Relaxed structures from a DFT study of the Al vacancy at the coherent twin boundary on (111) in Al3Sc (Pm-3m); a mirror twin

They can include metastable forms, forms that only their symmetry keeps from distorting, and reference structures, such as a clean host or a free molecule. Many lattices were held, and may come from another functional. Learned potentials proposed many of the starting structures, and made any amorphous part.

A periodic cell with the fault and a point defect at one site (125 Al and 42 Sc atoms), relaxed in r2SCAN:
167
Lattice="8.668 -5.0045 0 0 10.0089 0 0 0 32.944" pbc="T T T"
Sc 5.778 -3.335 1.235
Al 8.667 -3.337 1.237
Al 1.442 -0.833 1.236
Al 4.334 -0.832 1.237
Al 7.221 -0.833 1.236
Sc 2.888 1.668 1.235
Al 5.778 1.669 1.238
Sc 8.667 1.669 1.229
Al 1.444 4.17 1.238
Al 4.335 4.17 1.238
Al 7.222 4.17 1.238
Al 2.889 6.673 1.238
Al 7.223 -2.502 3.599
Al 2.889 0 3.599
Sc 5.778 0.004 3.607
Al 1.454 2.499 3.61
Al 4.333 2.504 3.599
Al 7.229 2.499 3.595
Al 0 5.006 3.593
Sc 2.887 5.006 3.595
Al 5.776 5.004 3.599
Sc 8.664 5.003 3.607
Al 1.443 7.506 3.593
Al 4.341 7.5 3.61
Al 7.231 0.841 5.95
Al 8.666 3.326 5.95
Al 1.447 5.837 5.933
Sc 2.897 -1.666 5.972
Al 5.783 -1.664 5.951
Al 1.444 0.828 5.951
Al 4.334 0.858 5.961
Sc 0.002 3.329 5.972
Sc 5.775 3.338 5.973
Al 2.901 3.351 5.966
Al 4.327 5.821 5.966
Al 7.203 5.827 5.961
Sc 5.784 -3.327 8.291
Al 4.421 -0.786 8.291
Al 7.167 -0.782 8.291
Al 0.002 1.569 8.291
Al 5.793 1.595 8.291
Sc 2.884 1.659 8.291
Al 1.579 4.194 8.291
Al 7.293 4.195 8.291
Al 2.936 6.544 8.291
Sc 0.049 6.645 8.291
Al 1.372 9.197 8.291
Sc 2.897 -1.666 10.61
Al 5.783 -1.664 10.631
Al 1.444 0.828 10.631
Al 7.231 0.841 10.632
Al 4.334 0.858 10.621
Sc 0.002 3.329 10.61
Sc 5.775 3.338 10.609
Al 8.666 3.326 10.632
Al 2.901 3.351 10.616
Al 1.447 5.837 10.649
Al 4.327 5.821 10.616
Al 7.203 5.827 10.621
Al 7.223 -2.502 12.983
Al 2.889 0 12.983
Sc 5.778 0.004 12.975
Al 1.454 2.499 12.972
Al 4.333 2.504 12.982
Al 7.229 2.499 12.987
Al 0 5.006 12.988
Sc 2.887 5.006 12.987
Al 5.776 5.004 12.982
Sc 8.664 5.003 12.975
Al 1.443 7.506 12.988
Al 4.341 7.5 12.972
Sc 5.778 -3.335 15.347
Al 8.667 -3.337 15.345
Al 1.442 -0.833 15.346
Al 4.334 -0.832 15.345
Al 7.221 -0.833 15.346
Sc 2.888 1.668 15.347
Al 5.778 1.669 15.344
Al 1.444 4.17 15.344
Al 4.335 4.17 15.344
Al 7.222 4.17 15.344
Al 2.889 6.673 15.344
Sc 8.667 1.669 15.353
Al 7.223 -4.17 17.705
Sc 2.888 -1.667 17.705
Al 5.777 -1.667 17.706
Sc 8.667 -1.668 17.705
Al 1.443 0.835 17.706
Al 4.333 0.835 17.705
Al 7.22 0.835 17.707
Al 2.888 3.337 17.706
Sc 5.777 3.337 17.705
Al 8.666 3.339 17.707
Al 1.443 5.84 17.707
Al 4.333 5.839 17.706
Sc 8.665 -5.003 20.074
Al 4.331 -2.5 20.066
Al 7.222 -2.501 20.066
Al 2.887 0 20.066
Sc 5.776 0.001 20.074
Al 8.665 0 20.067
Al 1.441 2.504 20.066
Al 4.333 2.504 20.067
Al 7.218 2.505 20.068
Sc 2.886 5.006 20.075
Al 5.776 5.005 20.067
Al 1.443 7.509 20.067
Sc 5.775 -3.335 22.436
Al 8.665 -3.333 22.419
Al 1.443 -0.833 22.419
Al 4.33 -0.833 22.419
Al 7.221 -0.833 22.419
Sc 2.886 1.67 22.436
Al 5.776 1.672 22.418
Sc 8.665 1.67 22.436
Al 1.441 4.171 22.419
Al 4.332 4.171 22.419
Al 7.219 4.171 22.418
Al 2.887 6.676 22.419
Al 7.294 -4.212 24.763
Sc 2.886 -1.667 24.763
Sc 8.665 -1.666 24.763
Al 5.776 -1.581 24.763
Al 1.368 0.793 24.763
Al 4.405 0.793 24.763
Al 7.146 0.793 24.763
Sc 5.775 3.338 24.763
Al 2.886 3.424 24.763
Al 8.665 3.424 24.763
Al 1.517 5.797 24.763
Al 4.257 5.797 24.763
Sc 5.775 -3.335 27.09
Al 8.665 -3.333 27.107
Al 1.443 -0.833 27.107
Al 4.33 -0.833 27.107
Al 7.221 -0.833 27.107
Sc 2.886 1.67 27.09
Al 5.776 1.672 27.107
Sc 8.665 1.67 27.089
Al 1.441 4.171 27.107
Al 4.332 4.171 27.107
Al 7.219 4.171 27.107
Al 2.887 6.676 27.107
Sc 8.665 -5.003 29.452
Al 4.331 -2.5 29.46
Al 7.222 -2.501 29.459
Al 2.887 0 29.459
Sc 5.776 0.001 29.452
Al 8.665 0 29.459
Al 1.441 2.504 29.46
Al 4.333 2.504 29.459
Al 7.218 2.505 29.458
Sc 2.886 5.006 29.451
Al 5.776 5.005 29.459
Al 1.443 7.509 29.459
Al 7.223 -4.17 31.82
Sc 2.888 -1.667 31.821
Al 5.777 -1.667 31.819
Sc 8.667 -1.668 31.821
Al 1.443 0.835 31.819
Al 4.333 0.835 31.82
Al 7.22 0.835 31.819
Al 2.888 3.337 31.82
Sc 5.777 3.337 31.821
Al 8.666 3.339 31.819
Al 1.443 5.84 31.818
Al 4.333 5.839 31.82

A periodic cell with the fault and a point defect at one site (125 Al and 42 Sc atoms), relaxed in r2SCAN:
167
Lattice="8.668 -5.0045 0 0 10.0089 0 0 0 32.944" pbc="T T T"
Al 8.665 -3.34 1.236
Al 4.321 -0.838 1.25
Al 7.218 -0.836 1.238
Sc 2.885 1.666 1.234
Al 5.776 1.668 1.234
Sc 8.666 1.668 1.235
Al 1.435 4.161 1.25
Al 4.332 4.169 1.234
Al 7.218 4.167 1.227
Al 2.885 6.669 1.238
Sc 5.777 6.671 1.235
Al 1.44 9.174 1.236
Al 7.244 -2.516 3.612
Al 2.876 0.015 3.618
Sc 5.781 -0.007 3.603
Al 8.666 0 3.598
Al 1.451 2.484 3.618
Al 4.349 2.511 3.578
Al 7.222 2.504 3.592
Sc 2.884 5.01 3.603
Al 5.78 5.003 3.592
Sc 8.662 5.001 3.587
Al 1.443 7.531 3.612
Al 4.333 7.505 3.598
Al 5.781 -1.67 5.945
Al 4.315 0.839 5.938
Al 7.219 0.848 5.947
Al 2.884 3.318 5.938
Al 1.444 5.841 5.945
Al 4.344 5.828 5.947
Al 7.253 -4.179 5.952
Sc 2.889 -1.668 5.969
Sc 0 3.336 5.969
Sc 5.782 3.338 5.958
Al 0.008 8.371 5.952
Sc 5.78 -3.327 8.291
Al 1.367 -0.775 8.272
Al 4.385 -0.778 8.272
Al 7.148 -0.787 8.286
Al 0.012 1.572 8.272
Al 5.778 1.595 8.292
Sc 2.884 1.665 8.274
Al 1.518 4.186 8.272
Al 4.27 4.206 8.292
Al 7.283 4.205 8.308
Al 2.893 6.584 8.286
Sc 0.009 6.668 8.291
Al 7.231 -4.166 10.622
Al 5.775 -1.664 10.631
Sc 8.663 -1.664 10.622
Al 1.444 0.834 10.624
Al 4.328 0.836 10.62
Al 7.226 0.837 10.631
Al 2.888 3.33 10.62
Sc 5.779 3.336 10.639
Al 1.447 5.833 10.631
Al 4.338 5.839 10.631
Al 0.008 8.345 10.622
Sc 2.89 8.335 10.622
Al 4.337 -2.498 12.988
Al 7.226 -2.5 12.986
Sc 0.002 0.001 12.982
Al 2.891 0.004 12.986
Sc 5.782 0.006 12.976
Al 1.449 2.502 12.986
Al 4.334 2.502 12.991
Al 7.231 2.504 12.99
Al 0.005 5.005 12.988
Sc 2.896 5.004 12.976
Al 5.784 5.01 12.99
Al 1.448 7.507 12.986
Sc 5.787 -3.331 15.35
Al 1.451 -0.83 15.347
Al 4.341 -0.829 15.346
Al 7.228 -0.829 15.347
Al 0.007 1.672 15.347
Al 5.785 1.671 15.347
Al 1.452 4.174 15.346
Al 4.34 4.174 15.347
Sc 0.008 6.677 15.35
Al 2.896 6.674 15.347
Sc 2.897 1.672 15.352
Al 7.231 4.175 15.351
Al 7.231 -4.167 17.707
Sc 2.897 -1.664 17.706
Al 5.785 -1.663 17.707
Al 1.449 0.837 17.707
Al 4.341 0.837 17.708
Al 7.228 0.837 17.707
Sc 0.007 3.341 17.706
Al 2.896 3.341 17.708
Sc 5.786 3.341 17.708
Al 1.452 5.842 17.707
Al 4.339 5.842 17.707
Al 0.007 8.346 17.707
Al 4.337 -2.498 20.068
Al 7.229 -2.5 20.068
Sc 0.005 0.003 20.076
Al 2.894 0.001 20.068
Sc 5.784 0.003 20.075
Al 1.447 2.506 20.068
Al 4.339 2.505 20.068
Al 7.226 2.506 20.069
Al 0.005 5.005 20.068
Sc 2.894 5.007 20.075
Al 5.783 5.005 20.069
Al 1.45 7.51 20.068
Sc 5.78 -3.336 22.437
Al 1.447 -0.834 22.419
Al 4.334 -0.834 22.419
Al 7.226 -0.834 22.419
Al 0.001 1.67 22.419
Sc 2.89 1.669 22.437
Al 5.78 1.67 22.419
Al 1.444 4.17 22.419
Al 4.336 4.171 22.419
Al 7.224 4.17 22.42
Sc 0.001 6.673 22.437
Al 2.891 6.675 22.419
Sc 8.666 -1.669 24.763
Al 5.777 -1.583 24.764
Al 1.368 0.79 24.763
Al 4.406 0.79 24.763
Al 7.147 0.79 24.763
Sc 5.776 3.335 24.763
Al 2.887 3.421 24.763
Al 8.666 3.422 24.764
Al 1.517 5.795 24.764
Al 4.257 5.795 24.763
Al 7.296 5.794 24.764
Sc 2.888 8.339 24.763
Al 8.664 -3.337 27.107
Al 4.328 -0.838 27.108
Al 7.22 -0.838 27.108
Sc 2.884 1.665 27.089
Al 5.774 1.667 27.107
Sc 8.663 1.665 27.09
Al 1.438 4.167 27.108
Al 4.33 4.167 27.107
Al 7.218 4.167 27.106
Al 2.884 6.672 27.108
Sc 5.774 6.669 27.09
Al 1.441 9.172 27.107
Al 7.218 -2.505 29.459
Al 2.881 -0.007 29.459
Sc 5.77 -0.004 29.451
Al 8.66 -0.005 29.459
Al 1.435 2.499 29.459
Al 4.328 2.499 29.459
Al 7.216 2.499 29.458
Sc 2.881 4.999 29.451
Al 5.772 5 29.458
Sc 8.661 5 29.451
Al 1.439 7.503 29.459
Al 4.325 7.503 29.459
Al 5.772 -1.671 31.821
Sc 8.659 -1.67 31.821
Al 1.436 0.829 31.823
Al 4.328 0.828 31.823
Al 7.217 0.831 31.819
Al 2.881 3.334 31.823
Sc 5.771 3.332 31.815
Al 8.661 3.335 31.82
Al 1.439 5.835 31.821
Al 4.328 5.835 31.819
Al 7.219 5.833 31.82
Sc 2.883 8.334 31.821

A periodic cell with the fault and a point defect at one site (125 Al and 42 Sc atoms), relaxed in r2SCAN:
167
Lattice="8.668 -5.0045 0 0 10.0089 0 0 0 32.944" pbc="T T T"
Sc 5.777 -3.327 1.234
Al 1.445 -0.829 1.236
Al 7.224 -0.832 1.241
Al 0.004 1.666 1.236
Sc 2.888 1.667 1.232
Al 7.242 4.181 1.223
Sc 0.007 6.667 1.234
Al 2.891 6.672 1.241
Al 4.338 -0.805 1.254
Al 5.772 1.685 1.259
Al 1.472 4.159 1.254
Al 4.345 4.156 1.259
Al 7.229 -2.517 3.596
Sc -0.001 0 3.603
Al 2.894 0.022 3.602
Sc 5.78 -0.003 3.602
Al 8.667 0.001 3.594
Al 1.466 2.495 3.602
Al 7.2 2.507 3.591
Sc 2.887 5.007 3.602
Al 5.772 4.982 3.591
Al 1.435 7.519 3.596
Al 4.334 7.505 3.594
Al 5.779 -1.67 5.941
Al 4.321 0.849 5.923
Al 7.199 0.845 5.928
Al 2.896 3.318 5.923
Al 8.664 3.335 5.945
Al 1.443 5.84 5.941
Al 4.331 5.812 5.928
Al 7.22 5.836 5.945
Sc 8.661 -1.662 5.961
Al 1.426 0.824 5.961
Sc 5.78 3.337 5.981
Sc 2.891 8.332 5.961
Al 8.667 -3.421 8.29
Al 4.41 -0.788 8.274
Al 7.149 -0.794 8.286
Al 5.776 1.582 8.285
Sc 2.889 1.668 8.289
Sc 8.662 1.668 8.283
Al 1.522 4.213 8.274
Al 4.258 4.212 8.285
Al 7.302 4.216 8.291
Al 2.887 6.588 8.286
Sc 5.775 6.667 8.283
Al 1.371 9.216 8.29
Al 7.227 -4.169 10.63
Sc 2.895 -1.664 10.613
Al 5.784 -1.669 10.627
Al 1.447 0.835 10.635
Al 4.338 0.835 10.628
Al 7.226 0.834 10.627
Sc 0.006 3.339 10.613
Al 2.893 3.34 10.628
Sc 5.782 3.338 10.614
Al 1.446 5.843 10.627
Al 4.335 5.841 10.627
Al 0.003 8.344 10.63
Al 4.339 -2.501 12.984
Al 7.224 -2.502 12.982
Sc 0.005 0.003 12.979
Al 2.893 0.003 12.982
Sc 5.783 0.002 12.975
Al 1.449 2.504 12.982
Al 4.337 2.504 12.983
Al 7.229 2.504 12.983
Al 0.004 5.009 12.984
Sc 2.894 5.007 12.975
Al 5.783 5.008 12.983
Al 1.446 7.507 12.982
Sc 5.783 -3.334 15.348
Al 1.447 -0.831 15.346
Al 4.338 -0.832 15.345
Al 7.226 -0.831 15.345
Al 0.004 1.669 15.346
Sc 2.893 1.67 15.347
Al 5.782 1.67 15.345
Al 1.449 4.173 15.345
Al 4.337 4.173 15.345
Al 7.228 4.173 15.345
Sc 0.004 6.675 15.348
Al 2.893 6.673 15.345
Al 7.227 -4.17 17.707
Sc 2.892 -1.667 17.705
Al 5.781 -1.665 17.707
Al 1.446 0.835 17.707
Al 4.337 0.835 17.707
Al 7.225 0.835 17.707
Sc 0.003 3.338 17.705
Al 2.892 3.339 17.707
Sc 5.782 3.338 17.705
Al 1.448 5.839 17.707
Al 4.335 5.839 17.707
Al 0.003 8.344 17.707
Al 4.333 -2.501 20.068
Al 7.226 -2.501 20.068
Sc 0 0 20.075
Al 2.89 -0.001 20.068
Sc 5.78 0 20.075
Al 1.444 2.503 20.068
Al 4.336 2.503 20.068
Al 7.222 2.503 20.068
Al 0.001 5.004 20.068
Sc 2.89 5.005 20.075
Al 5.779 5.003 20.068
Al 1.447 7.508 20.068
Al 8.667 -3.336 22.42
Al 4.331 -0.835 22.42
Al 7.223 -0.836 22.42
Sc 2.888 1.667 22.438
Al 5.777 1.669 22.42
Sc 8.667 1.668 22.438
Al 1.442 4.169 22.42
Al 4.334 4.169 22.42
Al 7.221 4.169 22.42
Al 2.888 6.673 22.42
Sc 5.778 6.671 22.438
Al 1.444 9.174 22.42
Sc 8.664 -1.671 24.764
Al 5.775 -1.584 24.765
Al 1.368 0.79 24.764
Al 4.405 0.789 24.765
Al 7.146 0.789 24.766
Sc 5.775 3.334 24.764
Al 2.886 3.42 24.765
Al 8.664 3.42 24.765
Al 1.515 5.793 24.765
Al 4.257 5.794 24.766
Al 7.294 5.793 24.765
Sc 2.885 8.339 24.764
Al 8.664 -3.336 27.108
Al 4.328 -0.838 27.11
Al 7.22 -0.838 27.109
Sc 2.885 1.665 27.092
Al 5.774 1.666 27.11
Sc 8.662 1.665 27.092
Al 1.439 4.167 27.11
Al 4.33 4.167 27.11
Al 7.218 4.167 27.109
Al 2.884 6.672 27.109
Sc 5.772 6.669 27.092
Al 1.443 9.172 27.108
Sc 8.664 5.002 29.449
Al 7.222 -2.502 29.461
Al 2.886 -0.002 29.462
Sc 5.776 -0.003 29.454
Al 8.665 -0.004 29.462
Al 1.441 2.5 29.462
Al 4.332 2.501 29.465
Al 7.219 2.5 29.466
Sc 2.885 5.004 29.454
Al 5.774 5.002 29.466
Al 1.444 7.506 29.461
Al 4.329 7.506 29.462
Al 7.227 -4.17 31.821
Sc 2.892 -1.665 31.827
Al 5.779 -1.667 31.823
Al 1.44 0.831 31.816
Al 4.334 0.837 31.825
Al 7.213 0.832 31.836
Sc 0.004 3.337 31.827
Al 2.892 3.335 31.825
Sc 5.782 3.338 31.824
Al 1.445 5.838 31.823
Al 4.328 5.831 31.836
Al 0.002 8.343 31.821

A periodic cell with the fault and a point defect at one site (125 Al and 42 Sc atoms), relaxed in r2SCAN:
167
Lattice="8.668 -5.0045 0 0 10.0089 0 0 0 32.944" pbc="T T T"
Al 8.662 -3.362 1.228
Sc 5.777 -3.334 1.233
Al 4.328 -0.82 1.234
Al 7.223 -0.834 1.234
Sc 2.89 1.668 1.234
Al 5.785 1.692 1.242
Al 1.454 4.158 1.234
Al 4.358 4.164 1.242
Sc 0.001 6.67 1.233
Al 2.889 6.672 1.234
Al 1.42 9.183 1.228
Al 7.218 -2.532 3.576
Sc 0 0 3.608
Al 2.884 0.002 3.595
Sc 5.779 -0.01 3.602
Al 8.666 0 3.589
Al 1.444 2.497 3.595
Al 4.312 2.489 3.608
Al 7.212 2.516 3.573
Sc 2.881 5.009 3.602
Al 5.785 4.988 3.573
Al 1.416 7.517 3.576
Al 4.333 7.505 3.589
Al 5.774 -1.67 5.944
Al 4.327 0.832 5.946
Al 7.226 0.841 5.932
Al 2.884 3.331 5.946
Al 8.662 3.334 5.943
Al 1.44 5.836 5.944
Al 4.341 5.838 5.932
Al 7.218 5.834 5.943
Sc 8.661 -1.673 5.958
Al 1.445 0.834 5.951
Sc 5.774 3.334 5.961
Sc 2.881 8.337 5.958
Sc 5.777 -3.336 8.289
Al 1.37 -0.792 8.289
Al 4.405 -0.793 8.288
Al 7.148 -0.792 8.287
Al -0.001 1.582 8.289
Al 5.778 1.582 8.285
Sc 2.887 1.667 8.295
Al 1.515 4.211 8.288
Al 4.259 4.213 8.285
Al 7.295 4.212 8.286
Al 2.888 6.586 8.287
Sc 0 6.671 8.289
Al 7.223 -4.171 10.632
Sc 2.889 -1.667 10.616
Al 5.779 -1.668 10.632
Al 1.445 0.834 10.635
Al 4.334 0.835 10.635
Al 7.225 0.835 10.632
Sc 0.001 3.336 10.616
Al 2.89 3.336 10.635
Sc 5.779 3.336 10.614
Al 1.445 5.839 10.632
Al 4.335 5.839 10.632
Al -0.001 8.34 10.632
Al 4.337 -2.502 12.985
Al 7.223 -2.503 12.985
Sc 0.002 0.001 12.978
Al 2.891 0.003 12.986
Sc 5.781 0.001 12.978
Al 1.448 2.502 12.986
Al 4.334 2.502 12.984
Al 7.225 2.502 12.985
Al 0.001 5.007 12.985
Sc 2.891 5.006 12.978
Al 5.78 5.006 12.985
Al 1.444 7.507 12.985
Sc 5.78 -3.335 15.349
Al 1.445 -0.833 15.346
Al 4.337 -0.832 15.347
Al 7.224 -0.833 15.346
Al 0.001 1.667 15.346
Sc 2.891 1.669 15.35
Al 5.78 1.667 15.347
Al 1.448 4.172 15.347
Al 4.334 4.172 15.347
Al 7.225 4.171 15.346
Sc 0.002 6.673 15.349
Al 2.89 6.672 15.346
Al 7.224 -4.171 17.708
Sc 2.889 -1.668 17.705
Al 5.779 -1.667 17.707
Al 1.444 0.834 17.707
Al 4.336 0.833 17.708
Al 7.222 0.834 17.707
Sc 0.001 3.336 17.705
Al 2.889 3.338 17.708
Sc 5.779 3.337 17.705
Al 1.446 5.838 17.707
Al 4.333 5.838 17.707
Al 0 8.342 17.708
Al 7.224 -2.502 20.068
Al 2.889 -0.002 20.068
Sc 5.777 -0.001 20.076
Al 8.667 -0.002 20.069
Al 1.443 2.503 20.068
Al 4.335 2.503 20.069
Al 7.221 2.502 20.068
Sc 2.888 5.004 20.076
Al 5.778 5.002 20.068
Sc 8.667 5.004 20.075
Al 1.445 7.507 20.068
Al 4.332 7.507 20.069
Al 8.667 -3.335 22.42
Al 4.332 -0.836 22.42
Al 7.223 -0.835 22.42
Sc 2.887 1.667 22.437
Al 5.777 1.669 22.42
Sc 8.666 1.667 22.439
Al 1.442 4.169 22.42
Al 4.334 4.168 22.42
Al 7.22 4.168 22.42
Al 2.888 6.673 22.42
Sc 5.777 6.672 22.439
Al 1.445 9.173 22.42
Al 7.296 -4.213 24.766
Sc 8.666 -1.67 24.763
Al 5.777 -1.584 24.765
Al 1.37 0.791 24.765
Al 4.409 0.791 24.764
Al 7.149 0.79 24.766
Sc 5.779 3.336 24.763
Al 2.889 3.423 24.764
Al 1.517 5.795 24.765
Al 4.259 5.796 24.766
Sc 2.887 8.34 24.763
Al -0.001 8.425 24.766
Sc 5.779 -3.334 27.093
Al 1.448 -0.836 27.112
Al 4.335 -0.834 27.109
Al 7.226 -0.834 27.11
Al 0 1.671 27.112
Sc 2.89 1.668 27.086
Al 5.779 1.671 27.108
Al 1.445 4.171 27.109
Al 4.337 4.17 27.108
Al 7.222 4.17 27.111
Sc 0.002 6.672 27.093
Al 2.891 6.675 27.11
Al 4.335 -2.498 29.461
Al 7.222 -2.507 29.475
Sc 0.006 0.004 29.452
Al 2.895 0.002 29.459
Sc 5.784 0.005 29.457
Al 1.45 2.506 29.459
Al 4.334 2.502 29.455
Al 7.226 2.508 29.463
Al 0.004 5.003 29.461
Sc 2.897 5.007 29.457
Al 5.785 5.004 29.463
Al 1.44 7.508 29.475
Sc 2.897 -1.671 31.822
Al 5.781 -1.665 31.825
Al 1.465 0.846 31.804
Al 4.338 0.839 31.821
Al 7.227 0.862 31.837
Sc 0.001 3.345 31.822
Al 2.896 3.338 31.821
Sc 5.781 3.337 31.817
Al 8.662 3.355 31.841
Al 1.449 5.839 31.825
Al 4.36 5.828 31.837
Al 7.237 5.824 31.841
